Relaxed surfaces of HfCl (P4/nmm)

Miller indices refer to the conventional cell with roughly a = 3.3 Å, c = 7.7 Å. A slab's termination, or an adsorbate's site, needn't be the most stable one. Unless it was free, the lattice is the bulk crystal's, which may come from another functional.

A (001) slab (4 Cl and 4 Hf atoms), relaxed in r2SCAN+D4:
8
Lattice="3.1285 0 0 0 3.1285 0 0 0 29.2059" pbc="T T F"
Cl 2.346 2.346 7.49
Hf 0.782 0.782 9.173
Hf 2.346 2.346 11.427
Cl 0.782 0.782 13.104
Cl 2.346 2.346 16.102
Hf 0.782 0.782 17.779
Hf 2.346 2.346 20.033
Cl 0.782 0.782 21.716
